Relaxed crystal structures

LiCoNiGe (F-43m), relaxed in r2SCAN:
{"group": "F-43m", "cell": {"a": 5.606}, "sites": [["Li", "4a", 0, 0, 0], ["Ge", "4b", 0.5, 0.5, 0.5], ["Co", "4c", 0.25, 0.25, 0.25], ["Ni", "4d", 0.75, 0.75, 0.75]]}

LiFeCoGe (I-4m2), relaxed in r2SCAN:
{"group": "I-4m2", "cell": {"a": 3.601, "c": 7.334}, "sites": [["Li", "2a", 0, 0, 0], ["Fe", "2c", 0, 0.5, 0.25], ["Co", "2d", 0, 0.5, 0.75], ["Ge", "2b", 0, 0, 0.5]]}

LiFeCoGe (F-43m), no spin, relaxed in r2SCAN:
{"group": "F-43m", "cell": {"a": 5.564}, "sites": [["Li", "4a", 0, 0, 0], ["Fe", "4c", 0.25, 0.25, 0.25], ["Co", "4d", 0.75, 0.75, 0.75], ["Ge", "4b", 0.5, 0.5, 0.5]]}

LiCuZnSi (F-43m), relaxed in r2SCAN:
{"group": "F-43m", "cell": {"a": 5.875}, "sites": [["Li", "4a", 0, 0, 0], ["Si", "4b", 0.5, 0.5, 0.5], ["Cu", "4c", 0.25, 0.25, 0.25], ["Zn", "4d", 0.75, 0.75, 0.75]]}

Li2RhBi (F-43m), relaxed in r2SCAN:
{"group": "F-43m", "cell": {"a": 6.394}, "sites": [["Li", "4a", 0, 0, 0], ["Li", "4c", 0.25, 0.25, 0.25], ["Rh", "4b", 0.5, 0.5, 0.5], ["Bi", "4d", 0.75, 0.75, 0.75]]}

LiMnCuGe (F-43m), relaxed in r2SCAN:
{"group": "F-43m", "cell": {"a": 5.988}, "sites": [["Li", "4a", 0, 0, 0], ["Ge", "4b", 0.5, 0.5, 0.5], ["Cu", "4c", 0.25, 0.25, 0.25], ["Mn", "4d", 0.75, 0.75, 0.75]]}

Li2CoGe (F-43m), relaxed in r2SCAN:
{"group": "F-43m", "cell": {"a": 5.903}, "sites": [["Li", "4a", 0, 0, 0], ["Li", "4c", 0.25, 0.25, 0.25], ["Co", "4b", 0.5, 0.5, 0.5], ["Ge", "4d", 0.75, 0.75, 0.75]]}
